Relaxed point defects in AlSi2O6 (P-1)

Each is one defect in a periodic cell, named by the atoms that it adds and removes. Nearby atoms may have rearranged, and its site needn't be the most stable one. Unless it was free, the lattice is the bulk crystal's, which may come from another functional.

O in place of one Al atom (Al7O49Si16, charge -3, atomic moments summing to 1.7 μB), relaxed in r2SCAN+rVV10:
72
Lattice="-0.8657 -4.7554 9.1151 -10.4278 -0.0168 0.0526 -5.1949 -9.0594 0.014" pbc="T T T"
Al -6.733 -0.814 0.043
O -4.928 -0.442 0.608
O -12.841 -4.828 0.776
O -7.543 -4.999 0.971
O -10.223 -0.553 0.977
O -12.59 -8.626 1.144
O -7.504 -8.578 1.107
O -9.646 -6.787 1.091
O -10.129 -4.034 1.122
O -4.975 -4.012 1.088
O -7.074 -2.269 1.13
O -1.808 -2.248 1.077
O -4.635 -6.608 1.157
Si -12.548 -8.42 2.697
Si -7.316 -8.416 2.733
Si -9.873 -6.87 2.703
Si -4.671 -6.812 2.71
Si -9.938 -3.891 2.735
Si -4.792 -3.892 2.685
Si -2.074 -2.356 2.679
Si -7.284 -2.308 2.735
O -3.529 -2.924 3.041
O -11.305 -7.446 3.143
O -8.74 -2.9 3.128
O -6.082 -7.492 3.159
O -7.121 -9.922 3.303
O -13.892 -7.753 3.331
O -8.704 -7.82 3.31
O -9.703 -5.379 3.316
O -11.337 -3.319 3.338
O -12.342 -9.89 3.4
O -4.543 -5.331 3.402
O -6.115 -3.238 3.363
O -7.746 -6.078 5.744
O -5.154 -10.584 5.753
O -6.726 -8.48 5.812
O -2.577 -5.99 5.811
O -4.201 -3.9 5.846
O -10.355 -10.513 5.851
O -11.989 -8.436 5.885
O -9.296 -3.939 5.888
O -7.738 -10.928 6.039
O -10.394 -6.337 5.991
O -12.944 -10.9 6.064
O -5.159 -6.392 6.106
Si -6.492 -9.962 6.423
Si -11.808 -6.932 6.447
Si -9.093 -5.454 6.437
Si -3.95 -5.391 6.428
Si -14.4 -11.494 6.52
Si -9.195 -11.461 6.454
Si -11.735 -9.927 6.473
Si -6.624 -6.999 6.475
O -6.346 -9.794 8.028
O -8.906 -5.533 7.993
O -3.721 -5.204 8.034
O -9.408 -11.554 8.063
O -14.587 -11.416 8.071
O -11.539 -9.76 8.088
O -6.811 -7.098 8.072
O -12.032 -7.008 8.072
O -8.943 -8.838 8.198
O -1.241 -4.305 8.168
O -6.25 -4.468 8.411
O -3.703 -8.816 8.528
Al -9.841 -12.956 9.147
Al -4.904 -10.204 9.106
Al -9.932 -10.018 9.148
Al -12.425 -8.476 9.148
Al -7.389 -8.549 9.139
Al -2.297 -5.579 9.112
O -15.86 -13.463 9.166

O in place of one Al atom (Al7O49Si16, charge -5, atomic moments summing to 1.7 μB), loosely relaxed in r2SCAN+rVV10:
72
Lattice="-0.8657 -4.7554 9.1151 -10.4278 -0.0168 0.0526 -5.1949 -9.0594 0.014" pbc="T T T"
Al -8.888 -5.224 0.042
Al -6.531 -0.712 0.038
O -12.845 -4.822 0.777
O -4.877 -0.508 0.92
O -10.245 -0.56 0.964
O -7.522 -8.569 1.077
O -12.566 -8.548 1.117
O -9.689 -6.759 1.078
O -4.631 -6.622 1.143
O -10.106 -3.98 1.11
O -4.98 -4.017 1.059
O -1.814 -2.255 1.073
O -7.104 -2.218 1.089
O -7.544 -4.957 1.174
Si -4.816 -3.894 2.649
Si -12.525 -8.383 2.669
Si -7.344 -8.414 2.688
Si -9.868 -6.837 2.678
Si -4.689 -6.819 2.693
Si -9.903 -3.869 2.712
Si -2.082 -2.364 2.669
Si -7.279 -2.278 2.682
O -3.5 -3.005 3.039
O -6.061 -7.566 3.14
O -8.725 -2.867 3.142
O -11.291 -7.421 3.165
O -7.189 -9.923 3.284
O -8.688 -7.764 3.303
O -13.873 -7.714 3.317
O -9.734 -5.352 3.323
O -11.306 -3.278 3.326
O -6.09 -3.168 3.336
O -12.362 -9.858 3.364
O -4.617 -5.337 3.385
O -5.192 -10.63 5.767
O -6.699 -8.508 5.804
O -7.749 -6.12 5.76
O -2.58 -6.031 5.829
O -10.392 -10.608 5.872
O -11.895 -8.43 5.893
O -9.221 -3.931 5.931
O -4.168 -3.937 5.861
O -7.763 -10.958 6.017
O -10.394 -6.257 6.043
O -12.989 -10.804 6.058
O -5.156 -6.436 6.062
Si -6.533 -9.987 6.436
Si -3.967 -5.43 6.444
Si -14.395 -11.476 6.54
Si -9.202 -11.499 6.507
Si -11.715 -9.928 6.507
Si -6.617 -7.034 6.495
Si -11.777 -6.928 6.474
Si -9.045 -5.449 6.5
O -6.379 -9.849 8.032
O -8.954 -8.873 8.006
O -8.832 -5.529 8.047
O -3.762 -5.291 8.045
O -9.357 -11.613 8.108
O -14.596 -11.388 8.086
O -11.556 -9.778 8.108
O -6.757 -7.137 8.083
O -12.025 -7.012 8.088
O -6.307 -4.357 8.128
O -1.268 -4.327 8.141
O -3.699 -8.808 8.533
O -15.867 -13.494 9.129
Al -10.044 -13.039 9.146
Al -4.941 -10.17 9.114
Al -7.558 -8.582 9.134
Al -12.4 -8.495 9.148
Al -2.344 -5.572 9.119

O in place of one Al atom (Al7O49Si16, charge -2, atomic moments summing to 0.9 μB), loosely relaxed in r2SCAN+rVV10:
72
Lattice="-0.8657 -4.7554 9.1151 -10.4278 -0.0168 0.0526 -5.1949 -9.0594 0.014" pbc="T T T"
Al -8.958 -8.243 0.036
Al -9.255 -5.38 0.039
Al -6.747 -0.76 0.036
O -4.937 -0.452 0.603
O -7.588 -4.9 0.686
O -12.841 -4.852 0.767
O -10.208 -0.564 0.976
O -7.5 -8.595 1.122
O -9.627 -6.826 1.129
O -10.156 -4.104 1.125
O -4.942 -4 1.123
O -7.021 -2.258 1.117
O -1.797 -2.259 1.088
O -12.594 -8.6 1.15
O -4.687 -6.593 1.156
Si -12.564 -8.412 2.706
Si -4.686 -6.805 2.711
Si -9.937 -3.92 2.741
Si -4.765 -3.88 2.727
Si -2.051 -2.363 2.697
Si -7.271 -2.299 2.725
Si -7.311 -8.435 2.752
Si -9.873 -6.907 2.75
O -8.724 -2.925 3.064
O -3.513 -2.906 3.075
O -6.112 -7.459 3.164
O -11.322 -7.443 3.168
O -7.072 -9.933 3.319
O -8.715 -7.875 3.333
O -13.916 -7.756 3.325
O -9.655 -5.403 3.318
O -11.326 -3.346 3.348
O -12.353 -9.888 3.395
O -4.529 -5.329 3.41
O -6.114 -3.238 3.364
O -5.16 -10.563 5.745
O -7.738 -6.035 5.717
O -6.754 -8.459 5.8
O -2.556 -5.97 5.808
O -4.193 -3.89 5.847
O -10.359 -10.495 5.858
O -12.021 -8.437 5.879
O -9.345 -3.942 5.861
O -12.958 -10.925 6.046
O -10.372 -6.386 5.993
O -7.751 -10.892 6.097
O -5.138 -6.386 6.08
Si -11.767 -9.933 6.439
Si -6.484 -9.932 6.421
Si -6.613 -6.964 6.421
Si -11.809 -6.935 6.441
Si -9.099 -5.448 6.419
Si -3.933 -5.384 6.419
Si -14.423 -11.503 6.501
Si -9.207 -11.457 6.458
O -6.32 -9.725 8.029
O -6.807 -7.055 8.025
O -8.907 -5.53 7.977
O -3.712 -5.205 8.032
O -9.458 -11.551 8.072
O -14.603 -11.438 8.054
O -11.563 -9.756 8.063
O -12.03 -7.018 8.071
O -1.239 -4.306 8.186
O -6.248 -4.449 8.415
O -8.892 -8.919 8.485
O -3.713 -8.829 8.526
Al -4.885 -10.238 9.1
Al -7.197 -8.424 9.133
Al -2.285 -5.587 9.117
O -15.856 -13.465 9.175
Al -12.453 -8.464 9.154

O in place of one Al atom (Al7O49Si16, charge -4, atomic moments summing to 0.9 μB), loosely relaxed in r2SCAN+rVV10:
72
Lattice="-0.8657 -4.7554 9.1151 -10.4278 -0.0168 0.0526 -5.1949 -9.0594 0.014" pbc="T T T"
Al -8.975 -8.175 0.042
Al -6.716 -0.842 0.039
O -4.913 -0.447 0.609
O -12.849 -4.816 0.773
O -10.222 -0.563 0.982
O -12.569 -8.628 1.134
O -7.494 -8.577 1.106
O -9.654 -6.793 1.083
O -10.117 -3.994 1.112
O -4.987 -4.016 1.063
O -7.12 -2.263 1.126
O -1.813 -2.247 1.07
O -4.617 -6.619 1.151
O -7.55 -4.995 1.16
Si -12.526 -8.423 2.686
Si -7.307 -8.413 2.729
Si -9.855 -6.859 2.686
Si -4.663 -6.814 2.702
Si -9.927 -3.891 2.721
Si -4.813 -3.899 2.655
Si -2.081 -2.364 2.67
Si -7.299 -2.32 2.727
O -3.531 -2.947 3.023
O -11.273 -7.473 3.144
O -6.042 -7.541 3.164
O -8.753 -2.889 3.163
O -7.145 -9.927 3.295
O -8.678 -7.793 3.312
O -13.862 -7.732 3.32
O -9.745 -5.376 3.323
O -11.336 -3.316 3.326
O -12.353 -9.894 3.389
O -4.564 -5.334 3.392
O -6.105 -3.215 3.357
O -10.382 -10.556 5.846
O -5.169 -10.591 5.758
O -6.694 -8.478 5.812
O -7.754 -6.088 5.756
O -2.59 -6.009 5.819
O -11.962 -8.433 5.885
O -9.276 -3.927 5.898
O -4.194 -3.902 5.86
O -7.743 -10.936 5.997
O -10.412 -6.291 5.995
O -12.961 -10.865 6.067
O -5.175 -6.382 6.125
Si -6.515 -9.965 6.426
Si -9.092 -5.447 6.444
Si -3.956 -5.391 6.441
Si -14.403 -11.478 6.528
Si -9.192 -11.45 6.466
Si -11.726 -9.924 6.494
Si -6.637 -7.011 6.503
Si -11.802 -6.932 6.454
O -6.372 -9.835 8.028
O -8.952 -8.839 8.006
O -8.9 -5.504 7.999
O -3.715 -5.208 8.043
O -9.363 -11.56 8.073
O -14.595 -11.401 8.079
O -11.552 -9.773 8.099
O -6.819 -7.104 8.094
O -12.029 -7.006 8.076
O -1.242 -4.309 8.172
O -6.234 -4.48 8.411
O -3.704 -8.807 8.524
Al -4.931 -10.178 9.109
Al -9.776 -9.926 9.145
Al -7.544 -8.634 9.137
Al -12.409 -8.494 9.141
Al -2.298 -5.583 9.114
O -15.855 -13.469 9.169

O in place of one Si atom (Al8O49Si15, charge -2), loosely relaxed in r2SCAN+rVV10:
72
Lattice="-0.8657 -4.7554 9.1151 -10.4278 -0.0168 0.0526 -5.1949 -9.0594 0.014" pbc="T T T"
Al -3.984 -5.47 0.024
Al -14.043 -8.346 0.221
Al -6.649 -0.899 0.219
O -7.668 -4.97 0.584
O -12.769 -4.827 0.636
O -15.482 -9.386 0.848
O -10.136 -9.42 0.776
O -9.766 -6.682 1.044
O -10.22 -3.953 0.979
O -1.945 -2.144 0.996
O -7.581 -8.421 1.082
O -4.934 -4.261 1.133
O -6.964 -2.464 1.115
O -4.25 -6.846 1.197
O -12.77 -8.841 1.429
Si -10.054 -3.835 2.616
Si -2.174 -2.255 2.605
Si -7.401 -8.304 2.701
Si -10.001 -6.814 2.685
Si -4.729 -4.057 2.74
Si -7.233 -2.567 2.712
Si -4.579 -6.984 2.784
O -8.77 -2.947 3.013
O -3.599 -2.92 2.999
O -11.401 -7.45 3.064
O -6.131 -7.378 3.059
O -9.883 -5.301 3.228
O -11.393 -3.173 3.233
O -12.036 -10.221 3.324
O -7.244 -9.827 3.254
Si -12.502 -8.641 3.295
O -8.759 -7.674 3.271
O -6.183 -3.648 3.321
O -4.306 -5.484 3.382
O -14.053 -8.091 3.494
O -12.315 -8.712 5.086
O -10.391 -10.449 5.682
O -4.208 -3.838 5.757
O -5.137 -10.668 5.873
O -6.613 -8.437 5.888
O -7.46 -5.811 6.017
O -2.346 -5.655 5.97
O -9.392 -4.073 5.978
O -7.785 -10.842 6.073
Si -11.84 -9.814 6.125
O -4.955 -6.43 6.136
O -12.93 -11.051 6.157
O -9.914 -6.814 6.155
Si -9.284 -11.379 6.356
Si -6.475 -9.959 6.439
Si -3.895 -5.271 6.443
Si -14.38 -11.642 6.54
Si -6.454 -6.938 6.536
Si -9.045 -5.605 6.541
O -12.635 -6.95 6.683
O -11.595 -9.448 7.761
O -9.638 -11.468 7.954
O -3.774 -5.019 8.044
O -6.315 -9.866 8.065
O -6.689 -7.1 8.143
O -12.125 -6.768 8.066
O -14.572 -11.636 8.173
O -8.888 -5.292 8.205
O -8.867 -8.918 8.376
O -3.763 -8.869 8.407
O -11.536 -13.495 8.581
O -6.23 -13.294 8.619
Al -10.242 -9.999 8.978
Al -12.511 -8.32 8.98
Al -9.923 -12.851 9.139
Al -7.197 -8.559 9.116
Al -2.361 -5.394 9.119

O in place of one Si atom (Al8O49Si15, charge -4), loosely relaxed in r2SCAN+rVV10:
72
Lattice="-0.8657 -4.7554 9.1151 -10.4278 -0.0168 0.0526 -5.1949 -9.0594 0.014" pbc="T T T"
Al -1.497 -0.727 0.018
Al -6.29 -0.632 0.035
Al -9.307 -8.395 0.09
Al -14.066 -8.346 0.062
O -12.832 -4.874 0.684
O -7.636 -4.876 0.681
O -15.409 -9.428 0.81
O -7.013 -2.265 1.028
O -7.553 -8.531 1.1
O -9.715 -6.772 1.124
O -4.409 -6.791 1.117
O -10.207 -4.064 1.052
O -4.962 -4.123 1.084
O -1.833 -2.228 1.059
O -10.088 -9.577 1.19
O -12.703 -8.541 1.22
Si -7.263 -2.362 2.614
Si -7.377 -8.407 2.698
Si -9.901 -6.883 2.747
Si -4.652 -6.888 2.714
Si -9.981 -3.903 2.664
Si -4.762 -3.916 2.687
Si -2.086 -2.323 2.655
Si -12.538 -8.455 2.854
O -3.502 -2.979 3.039
O -8.733 -2.943 2.979
O -6.113 -7.465 3.071
O -11.338 -7.437 3.178
O -12.344 -9.986 3.3
O -7.141 -9.9 3.307
O -9.738 -5.361 3.287
O -4.514 -5.387 3.32
O -11.326 -3.268 3.308
O -6.135 -3.322 3.283
O -13.943 -7.838 3.393
O -8.687 -7.753 3.355
O -12.562 -8.808 5.524
O -5.163 -10.662 5.843
O -10.432 -10.503 5.807
O -6.624 -8.42 5.822
O -4.195 -3.844 5.815
O -7.501 -5.831 5.867
O -4.956 -6.429 6.05
O -2.357 -5.571 5.994
O -9.52 -4.118 5.95
O -7.814 -10.815 6.066
O -12.924 -11.268 6.2
O -9.887 -6.864 6.184
Si -11.907 -9.961 6.318
Si -6.502 -9.931 6.405
Si -6.463 -6.902 6.44
Si -14.432 -11.687 6.501
Si -9.288 -11.409 6.468
Si -9.04 -5.623 6.518
Si -3.915 -5.286 6.49
O -12.556 -6.942 6.638
O -6.354 -9.776 8.029
O -11.597 -9.679 7.959
O -6.67 -7.051 8.046
O -14.7 -11.611 8.121
O -9.457 -11.511 8.071
O -12.137 -6.872 8.103
O -8.82 -5.257 8.148
O -3.8 -5.178 8.096
O -6.339 -4.224 8.084
O -3.738 -8.897 8.435
O -8.917 -8.889 8.462
O -6.239 -13.401 8.556
Al -12.468 -8.429 9.018
Al -10.169 -10.15 9.067
Al -4.926 -10.173 9.101
Al -7.25 -8.402 9.093

O in place of one Si atom (Al8O49Si15, charge -1, atomic moments summing to 0.9 μB), loosely relaxed in r2SCAN+rVV10:
72
Lattice="-0.8657 -4.7554 9.1151 -10.4278 -0.0168 0.0526 -5.1949 -9.0594 0.014" pbc="T T T"
Al -4.016 -5.495 0.045
Al -6.337 -3.816 0.028
Al -1.503 -0.601 0.023
Al -14.041 -8.348 0.255
Al -6.624 -0.903 0.257
O -7.697 -4.957 0.594
O -12.792 -4.854 0.637
O -15.451 -9.451 0.807
O -10.105 -9.429 0.758
O -9.792 -6.679 1.026
O -10.249 -3.953 0.959
O -1.955 -2.14 0.952
O -7.565 -8.375 1.076
O -4.955 -4.287 1.15
O -6.944 -2.459 1.144
O -4.292 -6.879 1.206
O -12.756 -8.843 1.43
Si -10.073 -3.83 2.597
Si -2.191 -2.252 2.573
Si -7.417 -8.288 2.705
Si -10.022 -6.804 2.662
Si -7.243 -2.57 2.739
Si -4.595 -6.99 2.806
Si -4.737 -4.063 2.754
O -8.779 -2.968 3.005
O -3.606 -2.923 2.975
O -11.407 -7.452 3.074
O -6.143 -7.384 3.097
O -7.28 -9.822 3.217
O -9.923 -5.297 3.222
O -11.403 -3.152 3.207
Si -12.511 -8.634 3.323
O -8.778 -7.652 3.27
O -6.183 -3.639 3.349
O -12.093 -10.219 3.378
O -4.31 -5.492 3.395
O -14.06 -8.099 3.504
O -12.3 -8.66 5.127
O -10.397 -10.447 5.668
O -4.22 -3.862 5.746
O -5.15 -10.683 5.888
O -6.617 -8.471 5.901
O -2.325 -5.603 5.928
O -7.509 -5.939 5.984
O -9.361 -4.054 5.979
O -7.798 -10.866 6.067
Si -11.842 -9.813 6.122
O -9.91 -6.745 6.103
O -12.935 -11.038 6.162
O -4.94 -6.448 6.182
Si -9.299 -11.394 6.342
Si -6.495 -9.993 6.457
Si -3.883 -5.274 6.458
Si -14.38 -11.611 6.563
Si -6.429 -6.994 6.56
O -12.011 -6.689 6.614
Si -8.978 -5.512 6.579
O -11.593 -9.422 7.748
O -9.662 -11.456 7.939
O -12.32 -6.781 8.016
O -3.757 -4.97 8.04
O -6.343 -9.896 8.082
O -14.575 -11.657 8.19
O -6.695 -7.118 8.157
O -8.875 -5.319 8.214
O -8.875 -8.91 8.395
O -3.796 -8.918 8.401
O -6.33 -4.461 8.548
O -6.178 -13.388 8.552
Al -10.259 -9.994 8.972
Al -12.556 -8.353 8.965
Al -9.927 -12.829 9.131

O in place of one Si atom (Al8O49Si15, charge -3, atomic moments summing to 0.8 μB), loosely relaxed in r2SCAN+rVV10:
72
Lattice="-0.8657 -4.7554 9.1151 -10.4278 -0.0168 0.0526 -5.1949 -9.0594 0.014" pbc="T T T"
Al -9.217 -8.212 0.037
Al -4 -5.48 0.024
Al -14.014 -8.372 0.237
Al -6.449 -0.748 0.229
O -7.675 -4.916 0.617
O -12.782 -4.832 0.626
O -15.48 -9.4 0.854
O -10.04 -9.488 1.047
O -7.581 -8.39 1.048
O -9.808 -6.677 1.04
O -10.235 -3.962 0.963
O -1.949 -2.148 0.985
O -4.935 -4.257 1.122
O -6.921 -2.387 1.081
O -4.261 -6.854 1.199
O -12.732 -8.772 1.453
Si -10.053 -3.825 2.592
Si -2.185 -2.247 2.59
Si -7.421 -8.296 2.661
Si -10.007 -6.804 2.674
Si -4.739 -4.045 2.726
Si -7.231 -2.528 2.658
Si -4.594 -6.981 2.785
O -8.767 -2.931 2.954
O -3.587 -2.94 3.005
O -11.403 -7.406 3.12
O -6.138 -7.393 3.052
O -7.267 -9.817 3.231
O -9.879 -5.284 3.218
O -11.386 -3.152 3.218
Si -12.499 -8.615 3.296
O -8.753 -7.641 3.267
O -6.191 -3.613 3.291
O -12.09 -10.206 3.352
O -4.335 -5.476 3.373
O -14.053 -8.067 3.513
O -12.294 -8.702 5.096
O -10.412 -10.486 5.695
O -4.2 -3.848 5.76
O -5.165 -10.725 5.886
O -6.59 -8.466 5.876
O -7.47 -5.867 5.998
O -2.356 -5.661 5.969
O -9.376 -4.11 6.017
O -12.964 -11.037 6.14
O -7.807 -10.84 6.069
Si -11.85 -9.826 6.129
O -4.947 -6.443 6.075
O -9.905 -6.843 6.249
Si -9.296 -11.399 6.389
Si -6.488 -9.982 6.445
Si -3.909 -5.283 6.447
Si -6.431 -6.959 6.521
Si -14.384 -11.669 6.556
Si -9.017 -5.637 6.61
O -12.622 -6.955 6.678
O -11.601 -9.464 7.761
O -9.609 -11.483 7.983
O -3.793 -5.069 8.043
O -6.335 -9.882 8.07
O -6.599 -7.125 8.122
O -12.137 -6.772 8.071
O -14.574 -11.643 8.185
O -8.84 -5.31 8.256
O -6.403 -4.32 8.287
O -8.88 -8.892 8.393
O -3.772 -8.881 8.395
O -6.201 -13.326 8.614
Al -10.23 -10.031 8.981
Al -12.518 -8.327 8.969
Al -7.199 -8.514 9.109
Al -2.377 -5.379 9.116

O in place of one Si atom (Al8O49Si15, charge -5, atomic moments summing to 2.6 μB), loosely relaxed in r2SCAN+rVV10:
72
Lattice="-0.8657 -4.7554 9.1151 -10.4278 -0.0168 0.0526 -5.1949 -9.0594 0.014" pbc="T T T"
Al -9.149 -8.28 0.047
Al -14.286 -8.412 0.101
Al -6.486 -0.724 0.086
O -7.662 -4.886 0.675
O -10.123 -9.482 1.031
O -12.755 -4.918 0.975
O -10.232 -3.993 1.002
O -1.955 -2.151 1.016
O -15.423 -9.478 1.093
O -7.56 -8.418 1.074
O -4.417 -6.773 1.103
O -9.764 -6.726 1.083
O -4.922 -4.1 1.102
O -6.986 -2.319 1.054
O -12.769 -8.633 1.225
Si -10.051 -3.859 2.609
Si -7.269 -2.442 2.637
Si -2.132 -2.245 2.608
Si -7.381 -8.32 2.671
Si -4.643 -6.892 2.688
Si -9.974 -6.843 2.703
Si -4.721 -3.938 2.697
Si -12.586 -8.517 2.87
O -8.734 -3.009 2.988
O -11.366 -7.497 3.125
O -6.137 -7.374 3.091
O -3.543 -2.898 3.071
O -12.302 -10.052 3.287
O -7.217 -9.82 3.277
O -8.72 -7.672 3.295
O -4.43 -5.4 3.326
O -9.9 -5.325 3.253
O -6.14 -3.413 3.289
O -11.343 -3.145 3.269
O -13.991 -7.899 3.398
O -12.454 -8.791 5.406
O -10.428 -10.541 5.789
O -4.135 -3.86 5.84
O -5.165 -10.731 5.889
O -6.545 -8.445 5.88
O -7.447 -5.841 5.946
O -2.298 -5.634 5.985
O -9.44 -4.137 5.956
O -7.809 -10.777 6.093
O -9.849 -6.886 6.093
O -4.922 -6.408 6.084
O -12.926 -11.241 6.161
Si -11.901 -9.945 6.282
Si -9.261 -11.41 6.456
Si -6.461 -9.959 6.479
Si -6.405 -6.928 6.494
Si -9.029 -5.655 6.517
Si -3.822 -5.312 6.508
Si -14.407 -11.716 6.558
O -12.512 -7.004 6.684
O -11.634 -9.679 7.919
O -9.519 -11.51 8.059
O -6.326 -9.833 8.091
O -6.662 -7.069 8.093
O -12.084 -6.918 8.139
O -3.747 -5.163 8.11
O -14.58 -11.66 8.174
O -3.825 -8.832 8.15
O -8.883 -5.33 8.158
O -6.349 -4.302 8.244
O -6.312 -13.258 8.276
O -8.89 -8.907 8.447
Al -10.234 -10.067 9.049
Al -12.695 -8.477 9.039
Al -4.699 -10.117 9.119
Al -7.194 -8.486 9.105
Al -2.167 -5.393 9.119

Al in place of one Si atom (Al19O108Si35, charge -1), relaxed in r2SCAN+rVV10:
162
Lattice="1.7507 -9.2767 9.0958 3.5013 -8.8168 -9.1467 13.0443 -4.5045 -0.0719" pbc="T T T"
O 3.692 -9.192 -8.477
O 14.168 -12.89 -8.117
O 12.098 -11.072 -8.109
Si 9.174 -12.756 -6.466
Si 14.362 -12.694 -6.5
Si 11.839 -11.163 -6.494
Si 6.697 -11.172 -6.416
Al 6.57 -8.18 -6.321
O 15.512 -11.62 -6.193
O 5.193 -11.708 -6.12
O 10.365 -11.713 -6.145
O 14.666 -14.177 -5.912
O 7.769 -12.266 -5.856
O 12.958 -12.159 -5.889
O 12.035 -9.676 -5.883
O 6.954 -9.766 -5.741
O 5.029 -7.662 -5.721
O 12.335 -17.201 -3.402
O 6.152 -14.769 -3.357
O 11.361 -14.756 -3.397
O 9.712 -12.697 -3.378
O 14.934 -12.673 -3.415
O 3.533 -10.249 -3.355
O 8.761 -10.235 -3.383
O 13.96 -10.221 -3.418
O 7.096 -8.162 -3.371
O 12.303 -8.157 -3.392
O 6.134 -5.693 -3.366
O 4.502 -12.7 -3.344
O 8.759 -15.175 -3.093
O 13.976 -15.146 -3.142
O 6.15 -10.654 -3.077
O 11.367 -10.647 -3.12
O 3.529 -6.107 -3.078
O 8.747 -6.103 -3.108
Si 12.51 -15.715 -2.786
Si 9.983 -14.176 -2.779
Si 15.205 -14.153 -2.82
Si 9.895 -11.206 -2.776
Si 15.11 -11.181 -2.811
Si 7.374 -9.646 -2.798
Si 12.583 -9.637 -2.802
Si 7.275 -6.669 -2.777
Si 12.488 -6.665 -2.788
Si 4.755 -5.112 -2.754
Si 7.29 -15.739 -2.737
Si 4.778 -14.178 -2.746
Si 4.681 -11.208 -2.745
O 14.878 -20.32 -1.197
O 12.817 -18.498 -1.19
O 12.271 -15.802 -1.173
O 10.195 -13.994 -1.165
O 15.406 -13.976 -1.202
O 9.65 -11.295 -1.161
O 14.858 -11.273 -1.196
O 7.581 -9.468 -1.172
O 12.788 -9.458 -1.186
O 7.032 -6.766 -1.157
O 12.239 -6.753 -1.174
O 10.172 -4.931 -1.171
O 7.042 -15.829 -1.128
O 4.976 -14.004 -1.13
O 4.43 -11.295 -1.129
O 4.956 -4.946 -1.136
O 10.259 -17.731 -0.756
O 15.462 -17.699 -0.757
O 12.844 -13.177 -0.75
O 7.622 -13.202 -0.712
O 5.011 -8.668 -0.705
O 10.227 -8.667 -0.736
O 2.402 -4.146 -0.69
O 7.604 -4.144 -0.723
Al 14.221 -18.906 -0.091
Al 11.9 -17.229 -0.068
Al 11.614 -14.393 -0.065
Al 9.292 -12.728 -0.065
Al 14.511 -12.7 -0.1
Al 8.993 -9.88 -0.073
Al 14.211 -9.851 -0.095
Al 6.688 -8.203 -0.068
Al 11.892 -8.184 -0.08
Al 6.372 -5.359 -0.052
Al 11.584 -5.332 -0.07
Al 9.263 -3.663 -0.064
Al 8.988 -18.894 -0.008
Al 6.715 -17.266 0.004
Al 6.393 -14.426 -0.023
Al 4.087 -12.73 -0.033
Al 3.78 -9.881 -0.036
Al 4.065 -3.661 -0.013
O 10.704 -18.473 0.558
O 15.894 -18.446 0.559
O 8.067 -13.938 0.605
O 13.285 -13.911 0.569
O 5.452 -9.411 0.61
O 10.664 -9.408 0.581
O 2.836 -4.899 0.621
O 8.044 -4.892 0.59
O 8.112 -17.674 1.031
O 13.336 -17.635 1.009
O 11.276 -15.814 1.029
O 10.724 -13.101 1.02
O 8.638 -11.31 1.027
O 13.861 -11.285 0.996
O 8.106 -8.606 1.032
O 13.311 -8.585 1.009
O 6.032 -6.8 1.041
O 11.223 -6.775 1.014
O 6.024 -15.836 1.073
O 5.504 -13.123 1.059
O 3.426 -11.31 1.06
O 2.887 -8.604 1.064
O 5.491 -4.106 1.061
O 3.44 -2.285 1.101
Si 13.529 -17.462 2.628
Si 10.95 -12.917 2.635
Si 8.405 -11.406 2.645
Si 13.618 -11.355 2.613
Si 13.528 -8.391 2.626
Si 10.992 -6.853 2.631
Si 5.759 -15.944 2.7
Si 11.022 -15.865 2.662
Si 5.706 -12.959 2.679
Si 3.185 -11.399 2.677
Si 3.083 -8.424 2.681
Si 8.31 -8.435 2.65
Si 5.789 -6.892 2.655
O 14.769 -16.479 2.953
O 6.937 -11.962 2.998
O 12.13 -11.861 2.953
O 4.309 -7.429 3.001
O 9.523 -7.425 2.979
O 9.566 -16.297 3.07
O 12.174 -16.856 3.245
O 11.34 -14.363 3.22
O 9.555 -12.367 3.249
O 14.747 -12.342 3.22
O 8.594 -9.912 3.243
O 13.825 -9.87 3.216
O 12.136 -7.824 3.235
O 5.955 -14.429 3.279
O 4.334 -12.351 3.287
O 3.356 -9.903 3.275
O 6.922 -7.871 3.261
O 6.008 -5.413 3.268
O 13.098 -14.971 5.702
O 11.446 -12.9 5.722
O 10.477 -10.45 5.726
O 6.233 -12.906 5.759
O 5.263 -10.464 5.752
O 3.612 -8.403 5.781
O 2.662 -10.882 6.024
O 7.877 -10.86 6.021
O 13.092 -10.855 5.991
Si 11.72 -14.383 6.309
Si 11.622 -11.413 6.335
Si 9.1 -9.864 6.347
Si 6.406 -11.418 6.381
Si 3.886 -9.886 6.378
O 6.163 -11.513 7.99
O 4.077 -9.732 7.985
O 14.575 -13.402 8.376
